Relaxed structures from a DFT study of C on Si's site near the interface of SiO2 on 4H-SiC(1-100)

They can include metastable forms and reference structures, such as a clean host or a free molecule. Learned potentials proposed many of the starting structures, and made any amorphous part.

A periodic cell (C81H4O69Si111, charge +2), relaxed in r2SCAN:
265
Lattice="12.3112 0 0 0 10.0772 0 -0.1149 0.7693 25.09" pbc="T T T"
Si 7.623 5.145 0.163
Si 4.532 5.277 0.165
C 7.8 7.056 0.166
C 1.495 7.186 0.247
C 4.626 7.193 0.154
H 3.066 10.042 0.198
Si 10.749 5.121 0.334
Si 1.488 5.294 0.311
C 10.745 7.019 0.344
Si 6.101 2.693 1.137
Si 3.034 2.788 1.118
C 9.157 4.541 1.127
C 6.082 4.58 1.052
Si 3.067 7.772 1.144
Si 6.162 7.787 1.079
Si 9.187 2.694 1.227
Si 12.3 2.654 1.16
C -0.006 4.545 1.179
C 3.044 4.683 1.191
Si 9.217 7.791 1.226
Si 12.294 7.781 1.201
C 3.06 9.637 1.221
C 12.234 9.649 1.21
C 6.181 9.66 1.164
C 9.203 9.662 1.183
Si 4.609 0.212 2.049
C 1.536 2.097 2.035
C 4.56 2.108 2.011
Si 1.506 0.205 2.055
Si 7.668 0.2 2.099
Si 10.723 0.199 2.122
C 7.639 2.09 2.071
C 10.748 2.09 2.079
Si 6.116 5.221 2.873
Si 9.183 5.214 2.912
C 3.065 7.148 2.931
C 6.16 7.121 2.859
C 9.213 7.112 2.945
Si 12.283 5.21 2.952
Si 3.053 5.258 2.951
C 12.282 7.111 2.951
Si 1.518 2.715 3.818
Si 4.579 2.717 3.802
Si 7.656 2.714 3.829
Si 10.743 2.711 3.84
C 1.516 4.606 3.844
C 4.596 4.61 3.813
C 7.65 4.601 3.8
C 10.728 4.602 3.823
Si 7.665 7.743 3.828
Si 1.519 7.759 3.837
Si 4.613 7.763 3.805
C 1.506 9.646 3.834
C 4.626 9.649 3.844
C 7.677 9.625 3.847
Si 10.746 7.747 3.861
C 10.719 9.631 3.891
Si 3.059 0.194 4.713
Si 12.277 0.195 4.737
C 3.051 2.089 4.702
C 6.122 2.086 4.69
C 9.201 2.085 4.716
C 12.285 2.091 4.713
Si 6.168 0.202 4.753
Si 9.168 0.198 4.778
Si 1.507 5.237 5.618
Si 4.609 5.229 5.595
Si 7.662 5.218 5.591
Si 10.722 5.228 5.609
C 1.513 7.132 5.614
C 4.627 7.146 5.592
C 7.673 7.111 5.593
C 10.724 7.137 5.629
Si 3.047 2.713 6.471
Si 6.143 2.656 6.47
Si 9.197 2.657 6.501
Si 12.277 2.715 6.485
C 3.06 4.605 6.496
C 6.14 4.561 6.476
C 9.191 4.563 6.493
C 12.266 4.606 6.5
Si 3.068 7.751 6.492
Si 6.17 7.78 6.5
Si 9.174 7.779 6.518
Si 12.274 7.751 6.514
C 3.077 9.638 6.485
C 12.257 9.638 6.505
C 6.305 9.701 6.578
C 9.047 9.702 6.599
C 4.59 2.082 7.334
C 7.67 1.881 7.357
C 1.5 2.087 7.358
C 10.755 2.092 7.401
Si 1.507 10.269 7.383
Si 4.636 10.272 7.373
C 7.676 10.259 7.377
Si 10.706 10.278 7.415
Si 6.128 5.218 8.233
C 6.147 7.11 8.242
Si 3.054 5.231 8.283
Si 9.206 5.222 8.26
Si 12.264 5.234 8.284
C -0.036 7.122 8.291
C 3.063 7.122 8.272
C 9.212 7.115 8.267
C 7.679 9.705 8.94
Si 1.489 2.705 9.128
Si 4.591 2.716 9.081
Si 7.666 2.661 9.101
C 7.66 4.563 9.082
Si 4.623 7.734 9.144
Si 7.676 7.783 9.107
C 4.597 9.617 9.12
Si 10.758 2.722 9.182
C 1.491 4.593 9.153
C 4.61 4.601 9.169
C 10.729 4.608 9.214
Si 1.514 7.747 9.161
Si 10.731 7.747 9.187
C 1.504 9.633 9.156
C 10.761 9.635 9.175
C 3.054 2.051 9.917
Si 6.144 10.278 9.938
C 6.108 2.077 9.955
C 9.204 2.083 10.017
Si 3.061 10.232 10.012
Si 9.208 10.282 9.993
C -0.013 2.099 10.111
Si -0.022 10.272 10.09
Si 7.647 5.244 10.821
Si 1.484 5.241 10.923
C 1.52 7.13 10.936
C 4.665 7.122 10.927
C 7.682 7.157 10.896
Si 4.644 5.231 10.983
Si 10.726 5.262 11.017
C 10.714 7.15 10.99
Si 3.038 2.711 11.614
Si 6.061 2.692 11.699
C 3.035 4.595 11.75
C 6.163 9.686 11.711
Si 9.222 2.691 11.777
C 9.111 4.569 11.781
Si 3.11 7.702 11.784
Si -0.03 7.762 11.818
Si 6.181 7.81 11.812
C 3.08 9.575 11.79
C 9.21 9.696 11.792
Si -0.016 2.759 11.925
C -0.046 4.648 11.934
C 6.214 4.56 11.852
Si 9.172 7.821 11.858
C -0.017 9.625 11.88
C 4.521 2.097 12.588
C 7.602 2.121 12.638
Si 4.61 10.283 12.629
C 1.62 2.045 12.663
C 10.729 2.08 12.717
Si 1.568 10.214 12.704
Si 7.658 10.325 12.659
Si 10.756 10.283 12.783
O 8.705 4.941 13.145
O 3.286 6.931 13.235
O 12.237 7.103 13.315
O 6.386 7.495 13.435
Si 7.151 4.47 13.523
Si 2.991 5.341 13.465
O 8.969 7.56 13.484
Si 0.076 5.508 13.631
H 10.659 2.469 13.744
O 7.34 2.84 13.862
O 2.124 2.515 13.95
H 4.683 9.81 14.026
Si 3.771 2.775 14.138
O 1.561 5.242 14.197
O 1.735 9.698 14.222
O 7.612 9.716 14.167
O 4.009 4.401 14.323
Si 7.654 8.085 14.328
O 10.799 9.809 14.345
O 11.369 5.083 14.799
O 6.637 5.117 14.865
O 4.209 2.066 15.489
Si 1.75 8.982 15.676
O 2.777 7.719 15.753
O 7.64 7.804 15.916
O 0.219 8.508 15.942
Si 11.173 9.402 15.884
Si 11.327 4.682 16.372
Si 6.1 5.154 16.396
O 11.007 3.096 16.452
O 5.064 6.399 16.46
O 9.938 8.668 16.587
O 11.508 0.616 16.773
Si 3.974 7.513 16.847
O 2.266 10.087 16.754
Si 4.194 2.826 16.928
O 5.486 3.77 16.959
O 2.951 3.85 17.08
O 0.449 4.93 17.121
O 10.12 5.462 17.088
O 4.609 9.014 17.103
Si 8.492 8.344 17.233
O 7.42 5.263 17.267
Si 11.69 2.029 17.46
O 0.929 2.421 17.704
Si 3.572 10.138 17.73
Si 1.528 3.925 17.826
O 4.161 1.56 17.94
O 7.762 9.634 17.947
Si 8.796 5.533 18.016
O 3.244 7.088 18.236
O 8.662 7.143 18.344
O 11.026 2.128 18.924
O 8.895 4.367 19.158
O 3.166 9.584 19.201
O 1.8 4.34 19.363
Si 8.013 10.201 19.479
Si 3.321 8.008 19.571
O 9.586 9.781 19.605
O 7.888 1.78 19.766
O 4.802 7.774 20.17
Si 8.56 3.235 20.303
O 11.689 8.147 20.349
Si 11.279 2.155 20.524
O 2.083 7.602 20.506
O 7.016 9.311 20.464
Si 10.675 9.375 20.72
Si 1.2 4.334 20.861
O 0.199 3.075 21.011
O 11.536 10.713 21.043
O 9.901 2.778 21.099
O 0.382 5.729 21.078
Si 0.602 7.335 21.079
Si 6.112 8.068 21.056
O 6.94 6.676 21.232
O 7.773 4.158 21.43
O 2.434 4.142 21.936
O 9.681 8.979 21.938
Si 7.789 5.624 22.136
O 9.236 6.406 22.35
O 5.527 8.345 22.542
O 0.587 7.899 22.595
Si 9.37 7.876 23.024
O 2.943 8.944 23.117
Si 2.743 4.506 23.476
Si 1.41 8.791 23.639
Si 4.486 8.929 23.601
O 7.304 5.46 23.697
O 0.782 10.307 23.706
O 4.958 10.498 23.748
O 4.093 5.421 23.751
O 7.648 0.892 23.865
O 10.501 0.865 23.896
O 1.462 5.424 23.908
O 8.02 8.252 23.921
H 10.7 5.481 24.013
O 10.607 8.144 24.07
Si 6.17 1.122 24.549
Si 11.989 1.045 24.567
Si 9.075 1.211 24.591
O 2.861 3.266 24.567
O 5.964 2.73 24.749
O -0.092 2.663 24.772
O 9.083 2.83 24.815

A periodic cell (C81H4O69Si111, charge +1, net moment 1 μB), relaxed in HSE06:
265
Lattice="12.3112 0 0 0 10.0772 0 -0.1149 0.7693 25.09" pbc="T T T"
Si 7.62 5.164 0.194
Si 4.522 5.275 0.185
C 7.761 7.069 0.212
C 4.603 7.188 0.169
H 3.012 10.019 0.183
Si 1.475 5.288 0.333
C 1.48 7.177 0.262
Si 10.745 5.142 0.37
C 10.736 7.034 0.386
Si 3.023 2.781 1.133
C 9.148 4.539 1.148
C 6.072 4.572 1.066
Si 3.05 7.755 1.139
Si 6.162 7.765 1.063
Si 12.291 2.646 1.179
Si 6.093 2.688 1.152
Si 9.182 2.696 1.245
C 12.295 4.532 1.198
C 3.032 4.672 1.202
Si 9.208 7.753 1.214
Si 12.271 7.756 1.204
C 3.028 9.624 1.208
C 6.164 9.649 1.182
C 9.185 9.65 1.209
C 12.215 9.635 1.234
Si 4.58 0.195 2.018
C 1.526 2.083 2.046
C 4.549 2.093 2.018
Si 1.488 0.19 2.056
Si 7.66 0.186 2.106
Si 10.702 0.186 2.134
C 7.63 2.082 2.086
C 10.738 2.08 2.096
Si 6.108 5.211 2.88
Si 9.178 5.211 2.924
C 3.045 7.13 2.931
C 6.145 7.11 2.867
Si 3.043 5.244 2.959
Si 12.279 5.202 2.963
C 9.201 7.106 2.967
C 12.271 7.103 2.969
Si 1.513 2.705 3.821
Si 4.569 2.698 3.803
Si 7.65 2.71 3.833
Si 10.744 2.711 3.844
C 4.588 4.585 3.813
C 7.642 4.593 3.813
C 10.723 4.598 3.836
Si 1.504 7.743 3.833
Si 4.596 7.734 3.785
Si 7.659 7.726 3.821
C 1.482 9.632 3.836
C 4.571 9.626 3.797
C 1.509 4.593 3.854
Si 10.73 7.735 3.858
C 7.662 9.615 3.87
C 10.695 9.627 3.916
Si 3.033 0.177 4.698
Si 6.109 0.177 4.676
Si 12.265 0.189 4.732
C 3.044 2.072 4.706
C 6.121 2.059 4.697
C 9.197 2.092 4.724
C 12.28 2.084 4.721
Si 9.153 0.216 4.785
Si 1.506 5.224 5.62
Si 4.597 5.182 5.59
Si 7.665 5.205 5.593
Si 10.726 5.229 5.611
C 1.499 7.118 5.616
C 4.587 7.083 5.572
C 7.665 7.108 5.604
C 10.713 7.142 5.64
C 5.939 9.547 6.371
Si 6.149 2.608 6.472
Si -0.019 2.718 6.483
Si 3.048 2.698 6.47
Si 9.237 2.675 6.492
C 6.152 4.524 6.483
C 3.055 4.584 6.501
C 9.198 4.566 6.499
C 12.267 4.606 6.504
Si 3.051 7.727 6.482
Si 6.12 7.706 6.465
Si 12.27 7.739 6.512
Si 9.169 7.766 6.532
C 3.012 9.618 6.474
C 12.25 9.629 6.504
C 9.044 9.733 6.652
C 4.597 2.059 7.332
C 7.766 1.833 7.41
C 1.504 2.078 7.36
C 10.777 2.097 7.408
Si 1.49 10.264 7.38
Si 4.548 10.252 7.356
Si 10.772 10.297 7.435
C 8.051 0.324 7.581
Si 6.135 5.207 8.232
C 6.156 7.111 8.232
Si -0.038 5.232 8.286
Si 3.06 5.224 8.281
Si 9.223 5.218 8.265
C -0.027 7.123 8.293
C 3.069 7.117 8.268
C 9.23 7.112 8.271
C 7.732 9.738 8.908
Si 1.499 2.703 9.126
Si 4.596 2.717 9.074
Si 7.684 2.683 9.138
C 1.498 4.592 9.149
C 7.672 4.569 9.076
Si 4.631 7.73 9.132
Si 7.699 7.778 9.085
C 4.611 9.615 9.103
Si 10.775 2.733 9.194
C 4.616 4.6 9.16
C 10.741 4.616 9.216
Si 1.525 7.745 9.156
Si 10.75 7.745 9.19
C 1.513 9.633 9.154
C 10.78 9.641 9.18
C 3.065 2.051 9.903
C 6.116 2.093 9.943
Si 6.157 10.307 9.905
C 9.225 2.095 10.031
Si 3.076 10.232 10.003
Si 9.271 10.31 10.037
C 0 2.103 10.109
Si 0.004 10.277 10.096
Si 7.661 5.247 10.818
Si 1.493 5.242 10.918
C 1.531 7.133 10.93
C 4.678 7.123 10.911
C 7.696 7.173 10.876
Si 4.657 5.231 10.971
Si 10.732 5.269 11.024
C 10.726 7.162 10.989
Si 3.05 2.709 11.601
Si 6.08 2.697 11.699
C 3.047 4.596 11.73
C 6.185 9.698 11.668
Si 9.228 2.708 11.801
C 6.222 4.57 11.831
C 9.127 4.588 11.775
Si 3.127 7.702 11.767
Si -0.014 7.769 11.811
Si 6.193 7.825 11.786
Si 9.184 7.834 11.847
C 3.096 9.576 11.777
C 9.228 9.709 11.799
Si 0.004 2.762 11.927
C -0.034 4.657 11.927
C 0.001 9.634 11.883
C 1.633 2.059 12.645
C 4.533 2.103 12.568
C 7.616 2.141 12.614
Si 4.631 10.293 12.592
Si 7.661 10.353 12.63
C 10.751 2.099 12.714
Si 1.595 10.23 12.689
Si 10.779 10.304 12.783
O 8.698 4.964 13.123
O 3.303 6.928 13.213
O 12.245 7.107 13.305
Si 3.003 5.341 13.439
O 6.397 7.531 13.41
Si 7.158 4.465 13.503
O 8.971 7.586 13.469
Si 0.092 5.515 13.621
H 10.69 2.478 13.743
O 7.316 2.851 13.849
O 2.141 2.535 13.92
H 4.729 9.817 13.985
Si 3.781 2.782 14.113
O 7.609 9.746 14.137
O 1.579 5.257 14.178
O 1.764 9.72 14.21
O 4.017 4.406 14.301
Si 7.659 8.121 14.304
O 10.813 9.828 14.344
O 6.623 5.141 14.826
O 11.403 5.098 14.81
O 4.213 2.086 15.473
O 2.799 7.744 15.742
Si 1.776 9.008 15.663
O 7.659 7.856 15.894
O 0.243 8.544 15.934
Si 11.19 9.424 15.88
Si 11.356 4.692 16.38
Si 6.115 5.17 16.362
O 11.032 3.11 16.455
O 5.083 6.416 16.455
O 9.959 8.691 16.59
O 2.298 10.103 16.744
O 11.52 0.637 16.767
Si 3.993 7.53 16.834
Si 4.216 2.839 16.911
O 5.5 3.791 16.937
O 2.97 3.848 17.097
O 0.474 4.932 17.136
O 10.152 5.463 17.107
O 4.635 9.026 17.084
O 7.454 5.269 17.202
Si 8.506 8.369 17.223
Si 11.705 2.042 17.466
O 0.942 2.428 17.712
Si 3.607 10.151 17.714
Si 1.548 3.924 17.841
O 4.205 1.568 17.916
Si 8.803 5.539 17.996
O 7.782 9.648 17.957
O 3.261 7.114 18.22
O 8.662 7.149 18.311
O 11.04 2.131 18.925
O 8.859 4.378 19.141
O 3.204 9.605 19.184
O 1.82 4.33 19.378
Si 8.006 10.212 19.499
Si 3.334 8.028 19.558
O 9.573 9.792 19.643
O 7.878 1.795 19.78
O 4.805 7.775 20.162
Si 8.543 3.261 20.307
O 11.689 8.178 20.37
Si 11.272 2.174 20.527
O 2.075 7.642 20.465
O 6.995 9.324 20.464
Si 10.661 9.388 20.762
Si 1.205 4.347 20.871
O 0.188 3.099 21.008
O 11.514 0.661 21.061
O 9.896 2.814 21.078
O 0.404 5.752 21.053
Si 0.611 7.36 21.073
Si 6.099 8.08 21.073
O 6.927 6.694 21.261
O 7.774 4.193 21.434
O 2.422 4.147 21.958
O 9.676 8.979 21.97
Si 7.79 5.653 22.169
O 9.228 6.429 22.374
O 5.48 8.364 22.535
O 0.625 7.895 22.588
Si 9.369 7.892 23.086
O 2.925 8.977 23.152
Si 2.731 4.505 23.503
Si 4.466 8.934 23.627
O 7.306 5.468 23.724
Si 1.394 8.788 23.666
O 0.75 10.295 23.73
O 4.08 5.415 23.773
O 4.956 10.496 23.772
O 7.641 0.896 23.891
O 10.481 0.862 23.927
O 1.448 5.413 23.931
O 8 8.242 23.936
H 10.684 5.492 24.052
O 10.641 8.111 24.074
Si 11.965 1.031 24.598
Si 6.166 1.115 24.576
Si 9.061 1.204 24.629
O 2.852 3.261 24.583
O -0.105 2.647 24.798
O 5.957 2.721 24.77
O 9.075 2.823 24.841

A periodic cell (C81H4O69Si111), relaxed in HSE06:
265
Lattice="12.3112 0 0 0 10.0772 0 -0.1149 0.7693 25.09" pbc="T T T"
Si 7.628 5.166 0.202
Si 4.53 5.279 0.193
C 7.77 7.072 0.217
C 4.613 7.193 0.175
H 3.063 10.034 0.222
Si 1.484 5.293 0.343
C 1.496 7.184 0.27
Si 10.754 5.145 0.377
C 10.747 7.037 0.388
Si 3.032 2.784 1.142
C 9.156 4.54 1.147
C 6.079 4.576 1.067
Si 6.172 7.769 1.074
Si 12.299 2.648 1.185
Si 6.101 2.691 1.159
Si 9.19 2.696 1.249
C 12.304 4.535 1.2
C 3.041 4.678 1.208
Si 3.066 7.762 1.158
Si 9.219 7.755 1.22
Si 12.283 7.76 1.212
C 3.056 9.629 1.243
C 12.234 9.638 1.237
C 6.173 9.653 1.188
C 9.197 9.651 1.21
C 1.535 2.087 2.05
C 4.557 2.101 2.024
Si 1.505 0.194 2.073
Si 4.61 0.203 2.065
Si 7.669 0.188 2.112
Si 10.717 0.186 2.138
C 7.638 2.084 2.084
C 10.746 2.08 2.095
Si 6.115 5.217 2.888
Si 9.183 5.211 2.93
C 3.063 7.14 2.945
C 6.154 7.114 2.869
Si 12.285 5.202 2.971
Si 3.052 5.252 2.97
C 9.211 7.105 2.966
C 12.286 7.103 2.97
Si 1.518 2.707 3.83
Si 4.578 2.71 3.813
Si 7.655 2.708 3.839
C 4.594 4.603 3.822
C 7.647 4.593 3.81
C 10.727 4.593 3.834
Si 1.517 7.749 3.844
Si 7.668 7.729 3.826
Si 4.618 7.752 3.808
C 1.504 9.637 3.848
Si 10.742 2.704 3.851
C 1.516 4.598 3.857
Si 10.743 7.732 3.862
C 4.623 9.64 3.857
C 7.672 9.616 3.859
C 10.717 9.621 3.905
Si 3.059 0.185 4.717
Si 12.276 0.185 4.741
C 3.049 2.08 4.707
C 6.12 2.076 4.693
C 9.199 2.076 4.72
C 12.284 2.082 4.718
Si 6.17 0.191 4.757
Si 9.166 0.187 4.782
Si 1.508 5.229 5.627
Si 4.609 5.221 5.601
Si 7.661 5.21 5.595
Si 10.721 5.22 5.614
C 1.513 7.124 5.623
C 4.626 7.138 5.597
C 7.67 7.103 5.597
C 10.723 7.13 5.635
Si 6.144 2.644 6.469
Si 9.194 2.646 6.502
Si 3.046 2.705 6.473
Si 12.275 2.707 6.486
C 3.058 4.598 6.498
C 6.138 4.551 6.475
C 9.189 4.554 6.492
C 12.265 4.599 6.501
Si 3.069 7.742 6.491
Si 12.273 7.743 6.512
Si 6.172 7.773 6.496
Si 9.172 7.772 6.513
C 3.076 9.63 6.488
C 12.254 9.63 6.507
C 6.311 9.697 6.583
C 9.035 9.698 6.604
C 4.588 2.074 7.325
C 7.668 1.86 7.35
C 1.497 2.079 7.353
C 10.754 2.085 7.397
C 7.677 10.249 7.367
Si 1.507 10.262 7.376
Si 4.64 10.264 7.365
Si 10.703 10.271 7.408
Si 6.127 5.208 8.226
C 6.145 7.101 8.239
Si 3.054 5.222 8.281
Si 9.206 5.213 8.255
Si 12.261 5.225 8.282
C -0.037 7.116 8.29
C 3.061 7.115 8.271
C 9.211 7.108 8.263
C 7.677 9.7 8.921
Si 7.665 2.65 9.089
Si 1.486 2.696 9.12
Si 4.591 2.707 9.069
C 1.488 4.586 9.145
C 7.657 4.554 9.066
Si 4.624 7.726 9.133
Si 7.675 7.778 9.095
C 1.501 9.627 9.149
C 4.593 9.608 9.11
Si 10.754 2.715 9.178
C 4.607 4.593 9.159
C 10.728 4.604 9.206
Si 1.514 7.741 9.15
Si 10.729 7.742 9.176
C 10.759 9.631 9.167
C 3.053 2.044 9.897
C 6.105 2.069 9.936
Si 6.144 10.271 9.912
C 9.201 2.079 10.002
Si 3.062 10.225 9.993
Si 9.203 10.28 9.973
C -0.015 2.095 10.097
Si -0.024 10.268 10.074
Si 7.649 5.229 10.804
Si 1.48 5.234 10.91
C 1.518 7.124 10.926
C 4.666 7.112 10.915
C 7.681 7.15 10.884
Si 4.648 5.22 10.965
Si 10.716 5.257 11.008
C 10.711 7.149 10.98
Si 3.036 2.699 11.591
Si 6.07 2.679 11.682
C 3.034 4.586 11.727
C 6.162 9.681 11.685
Si 9.208 2.689 11.767
C 6.21 4.553 11.825
C 9.115 4.57 11.761
Si 3.113 7.694 11.761
Si -0.032 7.76 11.798
Si 6.182 7.81 11.79
Si 9.169 7.825 11.835
C 3.079 9.567 11.773
C 9.207 9.698 11.773
Si -0.014 2.75 11.911
C -0.049 4.647 11.919
C -0.017 9.624 11.869
C 1.616 2.05 12.635
C 4.519 2.093 12.563
C 7.603 2.126 12.603
Si 4.612 10.281 12.594
Si 7.65 10.338 12.617
C 10.73 2.086 12.69
Si 1.575 10.221 12.672
Si 10.753 10.292 12.752
O 8.691 4.947 13.112
O 3.283 6.921 13.213
O 12.233 7.1 13.297
Si 2.987 5.332 13.43
O 6.387 7.519 13.42
Si 7.152 4.447 13.487
O 8.966 7.579 13.466
Si 0.079 5.506 13.605
H 10.659 2.467 13.718
O 7.314 2.836 13.842
O 2.125 2.524 13.914
H 4.692 9.816 13.993
Si 3.765 2.775 14.099
O 7.607 9.741 14.135
O 1.563 5.247 14.172
O 1.745 9.716 14.202
O 3.998 4.399 14.301
Si 7.655 8.117 14.295
O 10.8 9.828 14.328
O 6.62 5.123 14.817
O 11.395 5.098 14.808
O 4.194 2.085 15.467
Si 1.763 9.006 15.65
O 2.786 7.741 15.742
O 7.654 7.854 15.891
O 0.231 8.545 15.931
Si 11.179 9.429 15.859
Si 6.109 5.163 16.346
Si 11.35 4.696 16.373
O 5.077 6.412 16.444
O 11.023 3.114 16.459
O 9.954 8.698 16.587
O 2.289 10.099 16.736
O 11.513 0.641 16.753
Si 3.988 7.527 16.822
Si 4.206 2.839 16.9
O 5.493 3.789 16.932
O 2.965 3.852 17.102
O 0.466 4.933 17.139
O 10.147 5.466 17.105
O 4.628 9.024 17.072
O 7.444 5.268 17.197
Si 8.501 8.37 17.213
Si 11.701 2.041 17.459
O 0.938 2.429 17.708
Si 3.6 10.15 17.699
Si 1.542 3.926 17.841
O 4.196 1.567 17.907
Si 8.793 5.541 17.987
O 7.782 9.649 17.959
O 3.267 7.112 18.217
O 8.655 7.15 18.304
O 11.043 2.127 18.922
O 8.852 4.38 19.135
O 3.203 9.605 19.173
O 1.814 4.331 19.38
Si 8.009 10.212 19.499
Si 3.338 8.03 19.552
O 9.575 9.793 19.646
O 7.88 1.796 19.78
O 4.809 7.781 20.159
Si 8.542 3.266 20.305
O 11.695 8.184 20.377
Si 11.274 2.178 20.524
O 2.08 7.644 20.461
O 6.998 9.326 20.465
Si 10.663 9.391 20.767
Si 1.207 4.351 20.876
O 0.188 3.104 21.008
O 11.515 0.666 21.061
O 9.898 2.821 21.071
O 0.408 5.759 21.057
Si 0.619 7.367 21.081
Si 6.1 8.082 21.076
O 6.927 6.694 21.26
O 7.777 4.199 21.432
O 2.423 4.154 21.963
O 9.678 8.983 21.973
Si 7.794 5.658 22.173
O 9.233 6.435 22.366
O 5.481 8.365 22.536
O 0.641 7.903 22.593
Si 9.375 7.894 23.091
O 2.936 8.984 23.154
Si 2.736 4.514 23.511
Si 4.476 8.938 23.637
O 7.314 5.473 23.725
Si 1.408 8.794 23.677
O 0.761 10.3 23.729
O 4.086 5.423 23.775
O 4.97 10.498 23.771
O 7.649 0.899 23.898
O 10.494 0.865 23.931
O 1.455 5.425 23.935
O 8.004 8.24 23.935
H 10.693 5.501 24.056
O 10.649 8.111 24.074
Si 11.979 1.035 24.607
Si 6.174 1.119 24.587
Si 9.072 1.206 24.637
O 2.857 3.269 24.586
O -0.094 2.651 24.799
O 5.962 2.725 24.773
O 9.085 2.826 24.84
